Relaxed structures: Cmcm Pd3Te2(021) on P63/mmc AuSn(10-10)

3 cells of Pd3Te2(021) on 5 of AuSn(10-10), with [1-12] along [2-423]; the film is strained by +3.1% and −0.9% in the plane and −1.2% along its normal. The learned potential PET-MAD placed the film on the substrate, for up to three pairs of terminations. DFT then relaxed up to 6 Å on each side of the interface, with the rest of the substrate held and the rest of the film rigid, and the same atoms of each slab alone.

The interface (40 Au, 54 Pd, 40 Sn and 36 Te atoms), relaxed in r2SCAN+rVV10:
170
Lattice="-8.6686 5.5855 0 -4.3343 -11.171 0 0 0 43.2" pbc="T T F"
Sn -4.315 -9.776 7.374
Sn -8.649 -4.191 7.374
Sn -4.315 -4.191 7.374
Sn -8.649 1.395 7.374
Sn -4.315 1.395 7.374
Au -6.482 -8.371 8.516
Au -10.818 -5.596 8.524
Au -6.484 -5.596 8.524
Au -10.816 -2.785 8.516
Au -6.482 -2.785 8.516
Au -2.148 -2.785 8.516
Au -10.818 -0.011 8.524
Au -6.484 -0.01 8.524
Au -2.15 -0.01 8.524
Au -6.482 2.8 8.516
Sn -8.65 -6.983 9.63
Sn -4.316 -6.983 9.63
Sn -8.65 -1.397 9.63
Sn -4.316 -1.397 9.63
Sn -8.65 4.188 9.63
Sn -10.835 -4.188 11.013
Sn -6.501 -4.188 11.013
Sn -2.167 -4.188 11.013
Sn -6.501 1.397 11.013
Sn -2.167 1.397 11.013
Au -4.334 -8.378 12.171
Au -8.669 -5.586 12.171
Au -4.334 -5.586 12.171
Au -8.669 -2.793 12.171
Au -4.334 -2.793 12.171
Au -8.669 0 12.171
Au -4.334 0 12.171
Au 0 0 12.171
Au -8.669 2.793 12.171
Au -4.334 2.793 12.171
Sn -6.501 -6.982 13.422
Sn -10.836 -1.396 13.422
Sn -6.501 -1.396 13.422
Sn -2.167 -1.396 13.422
Sn -6.501 4.189 13.422
Sn -4.334 -9.775 14.674
Sn -8.669 -4.189 14.674
Sn -4.334 -4.189 14.674
Sn -8.669 1.396 14.674
Sn -4.334 1.396 14.674
Au -6.496 -8.367 15.892
Au -10.825 -5.595 15.877
Au -10.831 -2.787 15.885
Au -6.543 -2.818 15.896
Au -2.146 -2.775 15.899
Au -10.805 0.001 15.887
Au -6.52 -0.025 15.896
Au -2.182 0.005 15.915
Au -6.507 2.768 15.889
Au -6.517 -5.593 15.979
Sn -8.713 -7.01 17.143
Sn -4.313 -6.907 17.119
Sn -4.37 -1.464 17.09
Sn -8.635 4.248 17.13
Sn -8.662 -1.458 17.189
Sn -10.744 -4.224 18.332
Sn -2.165 -4.173 18.346
Sn -6.414 -9.75 18.369
Sn -6.513 1.345 18.363
Sn -6.514 -4.217 18.45
Au -4.32 0.014 19.421
Au -4.102 -8.315 19.466
Au -8.736 -0.06 19.534
Au -8.548 2.831 19.481
Au -4.434 -2.819 19.6
Au -4.394 2.778 19.55
Au -8.766 -5.605 19.688
Au -12.918 -5.495 19.66
Au -8.633 -2.838 19.689
Au -4.148 -5.544 19.798
Sn -6.42 -6.994 20.357
Sn -2.177 -1.381 20.446
Pd -2.048 -4.17 21.169
Sn -10.743 -1.487 21.275
Sn -10.819 -5.933 21.547
Sn -8.033 1.379 21.9
Pd -3.6 -9.256 22.017
Te -5.538 -1.657 22.045
Pd -8.099 -1.299 22.029
Pd -8.84 4.03 22.159
Te -4.143 2.087 22.345
Pd -4.711 -4.229 22.426
Pd -9.475 -3.746 22.478
Pd -6.054 -7.988 22.711
Te -7.241 -5.165 22.673
Pd -3.23 -0.424 22.672
Pd -6.43 3.047 23.26
Te -2.431 -2.98 23.646
Pd -9.869 0.105 23.609
Te -3.897 -6.618 23.739
Te -5.225 -10.512 23.771
Pd -6.685 -2.945 24.158
Pd -5.312 0.412 24.334
Pd -8.126 -7.091 24.356
Pd -11.528 -3.536 24.781
Te -9.173 -2.225 24.857
Te -10.539 -6.022 24.994
Te -7.775 1.289 25.021
Pd -8.61 3.872 24.98
Pd -4.243 -4.314 25.257
Pd -5.668 -8.145 25.395
Pd -2.786 -0.545 25.39
Te -5.16 -1.792 26.113
Te -6.591 -5.577 26.232
Te -3.769 1.949 26.161
Pd -7.568 -3.04 26.95
Pd -8.999 -6.712 27.074
Pd -6.109 0.679 27.073
Te -4.058 -8.641 27.325
Pd -11.712 -5.592 27.345
Te -2.613 -4.917 27.325
Pd -10.268 -1.869 27.345
Te -1.169 -1.193 27.325
Pd -8.823 1.855 27.345
Pd -6.497 -7.73 28.093
Pd -5.052 -4.006 28.093
Pd -3.607 -0.282 28.093
Te -9.44 -4.391 28.612
Te -7.995 -0.668 28.612
Te -6.551 3.056 28.612
Pd -5.152 -10.361 29.127
Pd -3.707 -6.638 29.127
Pd -2.262 -2.914 29.127
Pd -8.604 -6.918 29.879
Te -6.149 -5.729 29.894
Pd -7.16 -3.195 29.879
Te -4.704 -2.005 29.894
Pd -5.715 0.529 29.879
Te -3.259 1.719 29.894
Pd -11.356 -5.784 30.171
Pd -9.911 -2.06 30.171
Pd -8.466 1.664 30.171
Te -3.604 -8.87 31.089
Te -2.159 -5.147 31.089
Te -0.714 -1.423 31.089
Pd -4.566 -6.367 31.878
Pd -3.121 -2.643 31.878
Pd -1.677 1.081 31.878
Pd -7.374 -5.206 32.177
Pd -5.929 -1.483 32.177
Pd -4.485 2.241 32.177
Te -9.797 -6.402 32.255
Te -8.352 -2.679 32.255
Te -6.907 1.045 32.255
Pd -12.166 -5.453 32.958
Pd -10.721 -1.729 32.958
Pd -9.276 1.994 32.958
Te -6.376 -7.776 33.728
Te -4.931 -4.053 33.728
Te -3.486 -0.329 33.728
Pd -9.408 -4.413 34.07
Pd -7.964 -0.69 34.07
Pd -6.519 3.034 34.07
Pd -5.55 -10.234 34.586
Pd -4.105 -6.511 34.586
Pd -2.66 -2.787 34.586
Pd -6.954 -5.412 34.928
Te -11.825 -3.44 34.948
Pd -5.509 -1.688 34.928
Te -10.38 0.283 34.948
Pd -4.065 2.036 34.928
Te -8.935 4.007 34.948
Te -9.176 -6.677 35.8
Te -7.731 -2.954 35.8
Te -6.287 0.77 35.8

The strained slab of Cmcm Pd3Te2(021) alone (54 Pd and 36 Te atoms), relaxed in r2SCAN+rVV10:
90
Lattice="-8.6686 5.5855 0 -4.3343 -11.171 0 0 0 26.88" pbc="T T F"
Te -6.976 -5.296 6.682
Te -5.53 -1.572 6.683
Te -4.086 2.151 6.682
Pd -11.785 -3.27 6.936
Pd -10.341 0.452 6.937
Pd -8.897 4.178 6.939
Pd -5.947 -7.793 6.998
Pd -4.503 -4.07 6.999
Pd -3.057 -0.346 6.999
Pd -9.245 -4.501 7.789
Pd -7.8 -0.778 7.789
Pd -6.355 2.946 7.789
Te -5.127 -10.219 7.856
Te -3.684 -6.497 7.856
Te -2.239 -2.774 7.856
Pd -8.002 -7.111 8.69
Pd -6.558 -3.388 8.69
Pd -5.112 0.336 8.69
Te -10.439 -6.181 9.386
Te -8.995 -2.458 9.386
Te -7.55 1.266 9.386
Pd -11.347 -3.699 9.565
Pd -9.901 0.025 9.565
Pd -8.455 3.748 9.566
Pd -5.465 -8.036 9.743
Pd -4.021 -4.314 9.744
Pd -2.575 -0.59 9.743
Te -6.449 -5.552 10.53
Te -5.004 -1.829 10.53
Te -3.559 1.895 10.53
Pd -8.843 -6.765 11.445
Pd -7.398 -3.041 11.445
Pd -5.953 0.683 11.445
Te -3.956 -8.711 11.761
Pd -11.61 -5.663 11.78
Te -2.511 -4.987 11.761
Pd -10.165 -1.939 11.78
Te -1.066 -1.264 11.761
Pd -8.72 1.785 11.78
Pd -6.394 -7.8 12.529
Pd -4.949 -4.077 12.529
Pd -3.505 -0.353 12.529
Te -9.338 -4.462 13.047
Te -7.893 -0.738 13.047
Te -6.448 2.986 13.047
Pd -5.049 -10.432 13.563
Pd -3.605 -6.708 13.563
Pd -2.16 -2.984 13.563
Pd -8.502 -6.989 14.315
Te -6.047 -5.799 14.33
Pd -7.057 -3.265 14.315
Te -4.602 -2.075 14.33
Pd -5.613 0.459 14.315
Te -3.157 1.648 14.33
Pd -11.253 -5.854 14.607
Pd -9.809 -2.13 14.607
Pd -8.364 1.593 14.607
Te -3.502 -8.941 15.525
Te -2.057 -5.217 15.525
Te -0.612 -1.493 15.525
Pd -4.464 -6.437 16.314
Pd -3.019 -2.713 16.314
Pd -1.574 1.01 16.314
Pd -7.272 -5.277 16.613
Pd -5.827 -1.553 16.613
Pd -4.382 2.171 16.613
Te -9.694 -6.473 16.691
Te -8.249 -2.749 16.691
Te -6.805 0.974 16.691
Pd -12.064 -5.523 17.393
Pd -10.619 -1.8 17.393
Pd -9.174 1.924 17.393
Te -6.274 -7.847 18.164
Te -4.829 -4.123 18.164
Te -3.384 -0.399 18.164
Pd -9.306 -4.484 18.506
Pd -7.861 -0.76 18.506
Pd -6.417 2.963 18.506
Pd -5.447 -10.305 19.022
Pd -4.003 -6.581 19.022
Pd -2.558 -2.857 19.022
Pd -6.852 -5.482 19.364
Te -11.722 -3.511 19.384
Pd -5.407 -1.758 19.364
Te -10.278 0.213 19.384
Pd -3.962 1.965 19.364
Te -8.833 3.937 19.384
Te -9.074 -6.748 20.236
Te -7.629 -3.024 20.236
Te -6.184 0.7 20.236

The interface (40 Au, 54 Pd, 40 Sn and 36 Te atoms), relaxed in r2SCAN+rVV10:
170
Lattice="-8.6686 5.5855 0 -4.3343 -11.171 0 0 0 43.2" pbc="T T F"
Sn -4.315 -9.776 7.293
Sn -8.649 -4.191 7.293
Sn -4.315 -4.191 7.293
Sn -8.649 1.395 7.293
Sn -4.315 1.395 7.293
Au -6.482 -8.371 8.435
Au -10.818 -5.596 8.443
Au -6.484 -5.596 8.443
Au -10.816 -2.785 8.435
Au -6.482 -2.785 8.435
Au -2.148 -2.785 8.435
Au -10.818 -0.011 8.443
Au -6.484 -0.01 8.443
Au -2.15 -0.01 8.443
Au -6.482 2.8 8.435
Sn -8.65 -6.983 9.549
Sn -4.316 -6.983 9.549
Sn -8.65 -1.397 9.549
Sn -4.316 -1.397 9.549
Sn -8.65 4.188 9.549
Sn -10.835 -4.188 10.932
Sn -6.501 -4.188 10.932
Sn -2.167 -4.188 10.932
Sn -6.501 1.397 10.932
Sn -2.167 1.397 10.932
Au -4.334 -8.378 12.09
Au -8.669 -5.586 12.09
Au -4.334 -5.586 12.09
Au -8.669 -2.793 12.09
Au -4.334 -2.793 12.09
Au -8.669 0 12.09
Au -4.334 0 12.09
Au 0 0 12.09
Au -8.669 2.793 12.09
Au -4.334 2.793 12.09
Sn -6.501 -6.982 13.341
Sn -10.836 -1.396 13.341
Sn -6.501 -1.396 13.341
Sn -2.167 -1.396 13.341
Sn -6.501 4.189 13.341
Sn -4.334 -9.775 14.593
Sn -8.669 -4.189 14.593
Sn -4.334 -4.189 14.593
Sn -8.669 1.396 14.593
Sn -4.334 1.396 14.593
Au -10.864 -5.571 15.801
Au -6.489 -5.586 15.772
Au -2.212 -5.553 15.788
Au -10.795 -2.774 15.849
Au -6.533 -0.005 15.822
Au -2.14 -0.005 15.765
Au -6.464 2.808 15.813
Au -6.505 -8.364 15.872
Au -6.541 -2.807 15.91
Au -2.093 -2.78 15.86
Sn -4.321 -6.989 17.044
Sn -4.318 -1.437 17
Sn -8.696 -6.88 17.073
Sn -8.717 -1.314 17.077
Sn -8.62 4.15 17.104
Sn -2.396 1.281 18.228
Sn -10.785 -4.077 18.319
Sn -1.995 -4.143 18.331
Sn -6.673 1.457 18.294
Sn -6.514 -4.363 18.358
Au -4.327 -10.996 19.265
Au -4.336 -5.661 19.445
Au -4.598 -0.068 19.39
Au -4.464 2.843 19.38
Au -8.757 -5.498 19.565
Au -4.041 -2.845 19.569
Sn -6.84 -1.729 19.678
Au -9.232 -0.412 19.71
Sn -5.056 -8.261 20.031
Au -8.433 2.239 20.264
Au -9.616 -3.031 20.64
Sn -1.731 -1.494 20.598
Sn -10.966 -6.798 20.831
Sn -2.624 -5.963 21.572
Au -12.04 -4.153 21.624
Te -7.205 -5.936 21.854
Pd -4.939 -4.348 21.919
Te -4.575 1.483 21.938
Pd -3.937 -1.269 21.993
Pd -6.511 -8.464 22.262
Te -6.465 -2.147 22.48
Pd -8.95 -1.131 22.509
Pd -9.665 -5.146 22.651
Pd -6.933 2.483 22.712
Te -2.794 -3.388 23.323
Te -1.262 0.233 23.255
Te -4.275 -7.393 23.573
Pd -8.586 -7.616 23.935
Pd -7.147 -4.278 23.936
Pd -5.631 -0.049 23.926
Pd -11.911 -4.218 24.415
Pd -9.087 3.271 24.426
Te -9.518 -3.019 24.511
Te -8.175 0.75 24.457
Te -11.004 -6.723 24.564
Pd -10.612 -0.489 24.608
Pd -4.572 -4.897 24.828
Pd -3.131 -1.066 24.811
Pd -6.132 -8.841 24.988
Te -7.021 -6.189 25.808
Te -5.542 -2.425 25.826
Te -4.193 1.325 25.771
Pd -7.953 -3.594 26.626
Pd -6.615 0.056 26.614
Pd -9.433 -7.335 26.659
Te -4.44 -9.328 26.93
Te -3.04 -5.561 26.936
Te -1.594 -1.831 26.86
Pd -9.266 1.219 26.937
Pd -10.682 -2.527 26.968
Pd -7.825 4.904 26.994
Pd -6.915 -8.362 27.68
Pd -5.471 -4.638 27.68
Pd -4.026 -0.915 27.68
Te -9.859 -5.024 28.198
Te -8.414 -1.3 28.198
Te -6.97 2.424 28.198
Pd -4.126 -7.27 28.713
Pd -2.681 -3.546 28.713
Pd -1.236 0.178 28.713
Pd -9.023 -7.55 29.466
Te -6.568 -6.361 29.481
Pd -7.579 -3.827 29.466
Te -5.123 -2.637 29.481
Pd -6.134 -0.103 29.466
Te -3.678 1.087 29.481
Pd -10.33 -2.692 29.758
Pd -8.885 1.032 29.758
Pd -7.44 4.755 29.758
Te -4.066 -9.474 30.648
Te -2.621 -5.751 30.648
Te -1.176 -2.027 30.648
Pd -4.978 -6.981 31.489
Pd -3.534 -3.257 31.489
Pd -2.089 0.467 31.489
Te -10.168 -7.059 31.785
Pd -7.724 -5.878 31.791
Te -8.723 -3.335 31.785
Pd -6.28 -2.154 31.791
Te -7.278 0.389 31.785
Pd -4.835 1.569 31.791
Pd -11.118 -2.384 32.459
Pd -9.673 1.34 32.459
Pd -8.229 5.063 32.459
Pd -4.898 -9.155 33.439
Pd -3.453 -5.432 33.439
Pd -9.98 -4.983 33.36
Pd -2.008 -1.708 33.439
Pd -8.535 -1.259 33.36
Pd -7.09 2.464 33.36
Te -6.13 -6.493 33.809
Te -4.686 -2.77 33.809
Te -3.241 0.954 33.809
Pd -8.619 -7.67 34.084
Pd -7.174 -3.947 34.084
Pd -5.729 -0.223 34.084
Te -3.25 -7.656 34.954
Te -1.805 -3.933 34.954
Te -0.36 -0.209 34.954
Pd -11.003 -6.726 35.151
Pd -9.558 -3.002 35.151
Pd -8.113 0.721 35.151
Te -8.836 -5.425 35.887
Te -7.391 -1.701 35.887
Te -5.946 2.022 35.887

The strained slab of Cmcm Pd3Te2(021) alone (54 Pd and 36 Te atoms), relaxed in r2SCAN+rVV10:
90
Lattice="-8.6686 5.5855 0 -4.3343 -11.171 0 0 0 28" pbc="T T F"
Te -7.519 -6.027 6.989
Te -6.074 -2.303 6.99
Te -4.629 1.419 6.987
Pd -6.659 -8.507 7.502
Pd -5.213 -4.784 7.502
Pd -3.767 -1.061 7.501
Te -4.321 -7.218 8.386
Pd -9.558 -5.195 8.419
Te -2.875 -3.495 8.387
Pd -8.114 -1.473 8.419
Te -1.43 0.231 8.385
Pd -6.664 2.25 8.42
Pd -8.585 -7.707 9.222
Pd -7.142 -3.986 9.222
Pd -5.696 -0.266 9.22
Pd -12.045 -4.261 9.707
Pd -10.598 -0.534 9.71
Pd -9.154 3.184 9.71
Te -11.101 -6.744 9.81
Te -9.657 -3.02 9.81
Te -8.209 0.703 9.81
Pd -6.008 -8.636 10.138
Pd -4.564 -4.914 10.138
Pd -3.117 -1.187 10.137
Te -7.016 -6.144 10.941
Te -5.571 -2.422 10.942
Te -4.126 1.302 10.941
Pd -9.445 -7.35 11.872
Pd -8 -3.625 11.872
Pd -6.554 0.099 11.872
Te -4.469 -9.31 12.143
Te -3.025 -5.586 12.144
Te -1.58 -1.863 12.143
Pd -10.718 -2.537 12.232
Pd -9.273 1.186 12.231
Pd -7.828 4.91 12.231
Pd -6.915 -8.386 12.913
Pd -5.47 -4.662 12.913
Pd -4.025 -0.939 12.913
Te -9.858 -5.048 13.431
Te -8.414 -1.324 13.431
Te -6.969 2.4 13.431
Pd -4.125 -7.294 13.946
Pd -2.68 -3.57 13.946
Pd -1.235 0.154 13.946
Pd -9.023 -7.574 14.698
Te -6.567 -6.385 14.713
Pd -7.578 -3.851 14.698
Te -5.122 -2.661 14.713
Pd -6.133 -0.127 14.698
Te -3.677 1.063 14.713
Pd -10.329 -2.716 14.991
Pd -8.884 1.008 14.991
Pd -7.439 4.731 14.991
Te -4.065 -9.499 15.881
Te -2.62 -5.775 15.881
Te -1.176 -2.051 15.881
Pd -4.978 -7.005 16.721
Pd -3.533 -3.281 16.721
Pd -2.088 0.443 16.721
Te -10.167 -7.083 17.018
Pd -7.724 -5.902 17.024
Te -8.722 -3.359 17.018
Pd -6.279 -2.179 17.024
Te -7.277 0.365 17.018
Pd -4.834 1.545 17.024
Pd -11.117 -2.408 17.691
Pd -9.672 1.316 17.691
Pd -8.228 5.039 17.691
Pd -9.979 -5.007 18.592
Pd -8.534 -1.283 18.592
Pd -7.09 2.44 18.592
Pd -4.897 -9.18 18.671
Pd -3.452 -5.456 18.671
Pd -2.007 -1.732 18.671
Te -6.13 -6.517 19.041
Te -4.685 -2.794 19.041
Te -3.24 0.93 19.041
Pd -8.618 -7.695 19.317
Pd -7.173 -3.971 19.317
Pd -5.728 -0.247 19.317
Te -3.249 -7.68 20.186
Te -1.804 -3.957 20.186
Te -0.36 -0.233 20.186
Pd -11.002 -6.75 20.383
Pd -9.557 -3.026 20.383
Pd -8.113 0.697 20.383
Te -8.835 -5.449 21.119
Te -7.391 -1.726 21.119
Te -5.946 1.998 21.119

The interface (40 Au, 54 Pd, 40 Sn and 36 Te atoms), relaxed in r2SCAN+rVV10:
170
Lattice="-8.6686 5.5855 0 -4.3343 -11.171 0 0 0 43.2" pbc="T T F"
Sn -4.315 -9.776 7.367
Sn -8.649 -4.191 7.367
Sn -4.315 -4.191 7.367
Sn -8.649 1.395 7.367
Sn -4.315 1.395 7.367
Au -6.482 -8.371 8.51
Au -10.818 -5.596 8.518
Au -6.484 -5.596 8.518
Au -10.816 -2.785 8.51
Au -6.482 -2.785 8.51
Au -2.148 -2.785 8.51
Au -10.818 -0.011 8.518
Au -6.484 -0.01 8.518
Au -2.15 -0.01 8.518
Au -6.482 2.8 8.51
Sn -8.65 -6.983 9.624
Sn -4.316 -6.983 9.624
Sn -8.65 -1.397 9.624
Sn -4.316 -1.397 9.624
Sn -8.65 4.188 9.624
Sn -10.835 -4.188 11.006
Sn -6.501 -4.188 11.006
Sn -2.167 -4.188 11.006
Sn -6.501 1.397 11.006
Sn -2.167 1.397 11.006
Au -4.334 -8.378 12.165
Au -8.669 -5.586 12.165
Au -4.334 -5.586 12.165
Au -8.669 -2.793 12.165
Au -4.334 -2.793 12.165
Au -8.669 0 12.165
Au -4.334 0 12.165
Au 0 0 12.165
Au -8.669 2.793 12.165
Au -4.334 2.793 12.165
Sn -6.501 -6.982 13.416
Sn -10.836 -1.396 13.416
Sn -6.501 -1.396 13.416
Sn -2.167 -1.396 13.416
Sn -6.501 4.189 13.416
Sn -4.334 -9.775 14.667
Sn -8.669 -4.189 14.667
Sn -4.334 -4.189 14.667
Sn -8.669 1.396 14.667
Sn -4.334 1.396 14.667
Au -6.514 -8.386 15.864
Au -10.856 -5.611 15.891
Au -6.506 -5.592 15.9
Au -2.181 -5.575 15.943
Au -10.875 -2.771 15.852
Au -6.451 -2.808 15.924
Au -2.18 -2.784 15.865
Au -6.491 -0.03 15.879
Au -2.164 0.005 15.924
Au -6.497 2.768 15.894
Sn -8.665 -6.946 17.063
Sn -8.668 -1.428 17.057
Sn -8.704 4.176 17.129
Sn -4.352 -7.067 17.198
Sn -4.313 -1.364 17.192
Sn -10.844 -4.204 18.279
Sn -6.36 -4.276 18.402
Sn -2.144 -4.13 18.376
Sn -6.479 1.369 18.364
Sn -2.179 1.396 18.402
Au -8.556 -3.011 19.39
Au -8.392 -8.039 19.467
Au -8.67 -0.042 19.523
Au -4.248 -5.658 19.57
Au -4.277 -2.746 19.603
Au -4.429 0.123 19.575
Au -8.595 2.732 19.573
Au -4.322 -8.525 19.69
Au -0.221 -0.125 19.651
Sn -10.749 -1.55 20.535
Sn -8.106 -5.478 20.823
Sn -6.593 -1.414 20.844
Au -10.838 -4.828 20.936
Sn -6.349 3.556 20.92
Sn -2.078 -1.809 21.175
Te -5.51 -8.087 22.221
Pd -8.207 -7.986 22.211
Te -4.376 -4.42 22.182
Te -3.659 0.432 22.242
Te -8.817 1.638 22.946
Pd -6.628 -5.689 22.99
Pd -5.112 -1.873 23.021
Pd -9.319 -4.542 23.289
Te -10.322 -1.983 23.348
Pd -7.839 -0.911 23.271
Te -12.083 -5.681 23.367
Pd -6.504 2.939 23.445
Pd -2.569 -2.979 23.743
Pd -5.875 -10.159 23.895
Pd -4.09 -6.564 24.02
Te -7.072 -3.356 24.494
Te -8.59 -7.06 24.684
Te -5.781 0.35 24.687
Pd -9.92 0.177 25.002
Pd -11.394 -3.771 25.125
Pd -8.709 3.446 25.087
Te -2.321 -0.899 25.713
Te -5.192 -8.347 25.819
Pd -6.148 -5.773 25.829
Te -3.69 -4.604 25.829
Pd -4.714 -2.12 25.805
Pd -3.356 1.687 25.833
Pd -8.956 -4.761 26.126
Pd -7.582 -1.019 26.145
Pd -6.124 2.701 26.179
Te -11.427 -5.958 26.975
Te -9.915 -2.293 27.004
Te -8.503 1.471 27.008
Pd -3.655 -9.018 27.887
Pd -2.21 -5.294 27.887
Pd -0.766 -1.571 27.887
Pd -6.396 -7.875 28.18
Te -7.411 -5.337 28.16
Pd -4.952 -4.151 28.18
Te -5.966 -1.614 28.16
Pd -3.507 -0.427 28.18
Te -4.521 2.11 28.16
Pd -9.849 -4.427 28.929
Pd -8.405 -0.703 28.929
Pd -6.96 3.021 28.929
Te -4.124 -6.674 29.447
Te -2.68 -2.95 29.447
Te -1.235 0.774 29.447
Pd -8.504 -7.058 29.962
Pd -7.06 -3.334 29.962
Pd -5.615 0.389 29.962
Te -10.946 -6.149 30.729
Pd -11.957 -3.615 30.714
Te -9.502 -2.425 30.729
Pd -10.512 0.109 30.714
Te -8.057 1.298 30.729
Pd -9.068 3.832 30.714
Pd -6.04 -8.066 31.007
Pd -4.595 -4.342 31.007
Pd -3.15 -0.619 31.007
Te -6.99 -5.563 31.947
Te -5.545 -1.839 31.947
Te -4.101 1.885 31.947
Pd -9.418 -6.779 32.757
Pd -7.973 -3.055 32.757
Pd -6.528 0.668 32.757
Pd -12.209 -5.613 32.947
Pd -10.765 -1.889 32.947
Pd -9.32 1.835 32.947
Te -4.464 -8.693 33.1
Te -3.019 -4.969 33.1
Te -1.575 -1.245 33.1
Pd -6.881 -7.753 33.763
Pd -5.436 -4.029 33.763
Pd -3.992 -0.306 33.763
Te -9.777 -4.503 34.624
Te -8.332 -0.779 34.624
Te -6.888 2.944 34.624
Pd -4.257 -6.63 34.657
Pd -2.812 -2.906 34.657
Pd -1.368 0.818 34.657
Pd -8.906 -6.975 35.447
Pd -7.461 -3.252 35.447
Pd -6.017 0.472 35.447
Pd -11.817 -5.856 35.584
Pd -10.372 -2.132 35.584
Pd -8.927 1.592 35.584
Te -6.505 -5.761 35.831
Te -5.061 -2.037 35.831
Te -3.616 1.687 35.831

The strained slab of Cmcm Pd3Te2(021) alone (54 Pd and 36 Te atoms), relaxed in r2SCAN+rVV10:
90
Lattice="-8.6686 5.5855 0 -4.3343 -11.171 0 0 0 26.88" pbc="T T F"
Te -5.793 -8.114 6.655
Te -4.347 -4.39 6.655
Te -2.904 -0.665 6.655
Te -11.778 -5.783 7.522
Pd -6.563 -5.673 7.527
Te -10.333 -2.059 7.521
Pd -5.119 -1.95 7.527
Te -8.888 1.665 7.522
Pd -3.675 1.775 7.528
Pd -9.393 -4.566 7.824
Pd -7.948 -0.842 7.824
Pd -6.503 2.881 7.824
Pd -4.066 -6.69 8.36
Pd -2.621 -2.966 8.36
Pd -1.177 0.758 8.36
Te -8.563 -7.037 8.752
Te -7.119 -3.314 8.752
Te -5.674 0.409 8.753
Pd -11.478 -3.776 9.466
Pd -10.034 -0.054 9.466
Pd -8.588 3.67 9.465
Te -5.164 -8.405 10.222
Te -3.719 -4.682 10.222
Te -2.274 -0.958 10.222
Pd -6.086 -5.902 10.306
Pd -4.641 -2.177 10.307
Pd -3.196 1.545 10.307
Pd -8.989 -4.729 10.569
Pd -7.545 -1.005 10.569
Pd -6.1 2.718 10.569
Te -11.38 -5.959 11.374
Te -9.935 -2.235 11.374
Te -8.491 1.489 11.374
Pd -3.634 -9.031 12.278
Pd -2.189 -5.308 12.278
Pd -0.744 -1.584 12.278
Pd -6.375 -7.888 12.571
Te -7.389 -5.351 12.551
Pd -4.93 -4.164 12.571
Te -5.945 -1.627 12.551
Pd -3.485 -0.441 12.571
Te -4.5 2.096 12.551
Pd -9.828 -4.44 13.32
Pd -8.383 -0.716 13.32
Pd -6.938 3.007 13.32
Te -4.103 -6.687 13.838
Te -2.658 -2.964 13.838
Te -1.213 0.76 13.838
Pd -8.483 -7.072 14.353
Pd -7.038 -3.348 14.353
Pd -5.593 0.376 14.353
Te -10.925 -6.162 15.12
Pd -11.936 -3.628 15.105
Te -9.48 -2.439 15.12
Pd -10.491 0.095 15.105
Te -8.035 1.285 15.12
Pd -9.046 3.819 15.105
Pd -6.018 -8.079 15.398
Pd -4.574 -4.356 15.398
Pd -3.129 -0.632 15.398
Te -6.969 -5.576 16.338
Te -5.524 -1.852 16.338
Te -4.079 1.871 16.338
Pd -9.396 -6.793 17.148
Pd -7.952 -3.069 17.148
Pd -6.507 0.655 17.148
Pd -12.188 -5.626 17.338
Pd -10.743 -1.903 17.338
Pd -9.298 1.821 17.338
Te -4.443 -8.706 17.491
Te -2.998 -4.982 17.491
Te -1.553 -1.259 17.491
Pd -6.86 -7.766 18.154
Pd -5.415 -4.043 18.154
Pd -3.97 -0.319 18.154
Pd -4.236 -6.643 19.048
Te -9.756 -4.516 19.015
Pd -2.791 -2.92 19.048
Te -8.311 -0.793 19.015
Pd -1.346 0.804 19.048
Te -6.866 2.931 19.015
Pd -8.885 -6.989 19.838
Pd -7.44 -3.265 19.838
Pd -5.995 0.459 19.838
Pd -11.795 -5.869 19.975
Pd -10.351 -2.145 19.975
Pd -8.906 1.578 19.975
Te -6.484 -5.774 20.222
Te -5.039 -2.05 20.222
Te -3.594 1.673 20.222
